Relaxed structures: Im-3m Li(110) on C2/m TaTe2(20-1)

17 cells of Li(110) on 4 of TaTe2(20-1), with [3-3-5] along [132]; the film is strained by +0.2% and −2.3% in the plane and +0.6% along its normal. The learned potential PET-MAD placed the film on the substrate, for up to three pairs of terminations. DFT then relaxed up to 6 Å on each side of the interface, with the rest of the substrate held and the rest of the film rigid, and the same atoms of each slab alone.

The interface (Li85Ta24Te48), relaxed in r2SCAN+rVV10:
157
Lattice="5.5064 9.6761 0 -9.1773 9.6761 0 0 0 35.84" pbc="T T F"
Te -1.844 5.48 6.715
Te 1.827 5.48 6.715
Te -7.349 8.559 6.673
Te -3.678 8.559 6.673
Te -0.007 8.559 6.673
Te 3.664 8.559 6.673
Te -3.679 15.156 6.715
Te -0.008 15.156 6.715
Te -0.01 2.148 7.174
Te -5.516 11.825 7.174
Te -1.845 11.825 7.174
Te 1.825 11.825 7.174
Ta -3.68 6.461 8.641
Ta -0.009 6.461 8.641
Ta 3.662 6.461 8.641
Ta -5.511 9.24 8.587
Ta -1.84 9.24 8.587
Ta 1.831 9.24 8.587
Ta -1.845 16.137 8.641
Ta -3.675 18.916 8.587
Ta -1.844 3.697 8.702
Ta 1.827 3.697 8.702
Ta -3.679 13.373 8.702
Ta -0.008 13.373 8.702
Te -7.353 10.794 10.082
Te -3.682 10.794 10.082
Te -0.011 10.794 10.082
Te 3.66 10.794 10.082
Te -3.678 4.381 10.615
Te -0.007 4.381 10.615
Te -5.512 7.434 10.558
Te -1.841 7.434 10.558
Te 1.83 7.434 10.558
Te -5.513 14.057 10.615
Te -1.842 14.057 10.615
Te -3.677 17.11 10.558
Te -7.396 8.624 13.482
Te -0.039 8.613 13.466
Te -5.575 11.803 13.454
Te 1.8 11.82 13.463
Te -3.714 15.068 13.506
Te -1.88 5.368 13.575
Te 3.58 8.652 14.046
Te -1.931 11.859 14.002
Te -0.12 2.188 14.091
Te 1.722 5.424 14.086
Te -3.777 8.628 14.057
Te -0.106 15.099 14.075
Ta 1.39 9.933 15.438
Ta -4.136 13.13 15.406
Ta -2.326 3.424 15.492
Ta -0.441 6.75 15.478
Ta -5.958 9.918 15.456
Ta -2.283 16.39 15.453
Ta -3.398 6.254 15.648
Ta -8.865 9.488 15.633
Ta -1.518 9.497 15.594
Ta -7.039 12.696 15.612
Ta 0.295 12.693 15.602
Ta -5.206 15.944 15.607
Te -3.676 10.779 16.927
Te -0.041 4.338 17.037
Te -5.575 7.551 17.035
Te 1.815 7.586 16.983
Te 3.625 10.717 17.024
Te -1.903 13.974 16.96
Te -5.566 14.032 17.636
Te -3.837 4.363 17.701
Te -1.981 7.606 17.689
Te -7.384 10.8 17.724
Te -0.057 10.799 17.679
Te -3.781 17.252 17.682
Li -0.422 2.359 18.834
Li 0.238 6.435 18.766
Li -4.975 9.606 18.916
Li -3.724 12.559 18.98
Li 3.295 6.657 19.113
Li -2.126 10.096 19.123
Li 2.197 11.69 19.186
Li -0.551 13.127 19.152
Li -7.228 8.199 19.293
Li -2.686 15.211 19.262
Li 1.634 4.037 19.367
Li -1.791 4.717 19.396
Li -4.627 6.48 19.36
Li 1.231 8.955 19.379
Li 4.506 9.469 19.458
Li -1.974 7.549 20.297
Li -7.188 10.977 20.297
Li 1.378 13.792 21.733
Li -4.817 14.276 21.695
Li -1.683 2.304 21.817
Li 1.939 6.406 21.829
Li 0.291 10.993 21.759
Li -3.784 17.054 21.79
Li -5.997 8.587 21.947
Li -2.198 12.721 21.88
Li -1.204 15.411 21.934
Li 2.86 9.216 22.015
Li -2.889 9.798 22.02
Li -1.02 5.285 22.061
Li -5.185 11.45 22.098
Li 1.266 3.436 22.161
Li -0.237 8.195 22.203
Li -8.669 10.126 22.249
Li -3.665 6.891 22.275
Li -0.244 2.914 24.485
Li -2.727 4.622 24.485
Li 0.512 5.76 24.485
Li -5.21 6.329 24.485
Li 3.751 6.899 24.485
Li -1.971 7.468 24.485
Li 1.268 8.606 24.485
Li -4.454 9.175 24.485
Li 4.507 9.745 24.485
Li -1.215 10.314 24.485
Li -6.938 10.883 24.485
Li 2.024 11.452 24.485
Li -3.699 12.021 24.485
Li -0.46 13.16 24.485
Li -6.182 13.729 24.485
Li -2.943 14.867 24.485
Li -2.187 17.713 24.485
Li -1.858 2.337 26.912
Li 1.381 3.475 26.912
Li -1.103 5.183 26.912
Li 2.136 6.321 26.912
Li -3.586 6.89 26.912
Li -0.347 8.029 26.912
Li -6.069 8.598 26.912
Li 2.892 9.167 26.912
Li -2.83 9.736 26.912
Li -8.553 10.305 26.912
Li 0.409 10.874 26.912
Li -5.313 11.444 26.912
Li -2.074 12.582 26.912
Li 1.165 13.72 26.912
Li -4.558 14.29 26.912
Li -1.319 15.428 26.912
Li -3.802 17.135 26.912
Li -0.242 2.916 29.284
Li -2.725 4.624 29.284
Li 0.514 5.762 29.284
Li -5.209 6.331 29.284
Li 3.753 6.901 29.284
Li -1.97 7.47 29.284
Li 1.27 8.608 29.284
Li -4.453 9.177 29.284
Li 4.508 9.747 29.284
Li -1.214 10.316 29.284
Li -6.936 10.885 29.284
Li 2.025 11.454 29.284
Li -3.697 12.023 29.284
Li -0.458 13.162 29.284
Li -6.18 13.731 29.284
Li -2.941 14.869 29.284
Li -2.186 17.715 29.284

The strained slab of Im-3m Li(110) alone (Li85), relaxed in r2SCAN+rVV10:
85
Lattice="5.5064 9.6761 0 -9.1773 9.6761 0 0 0 23.04" pbc="T T F"
Li -0.23 2.918 6.725
Li -2.713 4.626 6.725
Li 0.526 5.764 6.725
Li -5.196 6.333 6.725
Li 3.765 6.903 6.725
Li -1.957 7.472 6.725
Li 1.282 8.61 6.725
Li -4.441 9.179 6.725
Li 4.521 9.749 6.725
Li -1.202 10.318 6.725
Li -6.924 10.887 6.725
Li 2.037 11.456 6.725
Li -3.685 12.025 6.725
Li -0.446 13.164 6.725
Li -6.168 13.733 6.725
Li -2.929 14.871 6.725
Li -2.173 17.717 6.725
Li -1.847 2.342 9.095
Li 1.392 3.48 9.095
Li -1.091 5.188 9.095
Li 2.148 6.326 9.095
Li -3.574 6.895 9.095
Li -0.335 8.034 9.095
Li -6.058 8.603 9.095
Li 2.904 9.172 9.095
Li -2.819 9.741 9.095
Li -8.541 10.31 9.095
Li 0.42 10.879 9.095
Li -5.302 11.449 9.095
Li -2.063 12.587 9.095
Li 1.176 13.725 9.095
Li -4.546 14.295 9.095
Li -1.307 15.433 9.095
Li -3.79 17.14 9.095
Li -0.231 2.915 11.517
Li -2.714 4.623 11.517
Li 0.525 5.761 11.517
Li -5.197 6.33 11.517
Li 3.764 6.899 11.517
Li -1.958 7.469 11.517
Li 1.281 8.607 11.517
Li -4.442 9.176 11.517
Li 4.52 9.745 11.517
Li -1.203 10.314 11.517
Li -6.925 10.884 11.517
Li 2.036 11.453 11.517
Li -3.686 12.022 11.517
Li -0.447 13.16 11.517
Li -6.169 13.73 11.517
Li -2.93 14.868 11.517
Li -2.174 17.714 11.517
Li -1.846 2.337 13.944
Li 1.393 3.476 13.944
Li -1.09 5.183 13.944
Li 2.149 6.322 13.944
Li -3.573 6.891 13.944
Li -0.334 8.029 13.944
Li -6.056 8.598 13.944
Li 2.905 9.168 13.944
Li -2.818 9.737 13.944
Li -8.54 10.306 13.944
Li 0.422 10.875 13.944
Li -5.301 11.444 13.944
Li -2.062 12.583 13.944
Li 1.177 13.721 13.944
Li -4.545 14.29 13.944
Li -1.306 15.429 13.944
Li -3.789 17.136 13.944
Li -0.229 2.917 16.315
Li -2.713 4.625 16.315
Li 0.526 5.763 16.315
Li -5.196 6.332 16.315
Li 3.765 6.901 16.315
Li -1.957 7.47 16.315
Li 1.282 8.609 16.315
Li -4.44 9.178 16.315
Li 4.521 9.747 16.315
Li -1.201 10.316 16.315
Li -6.923 10.886 16.315
Li 2.038 11.455 16.315
Li -3.684 12.024 16.315
Li -0.445 13.162 16.315
Li -6.168 13.731 16.315
Li -2.929 14.87 16.315
Li -2.173 17.716 16.315
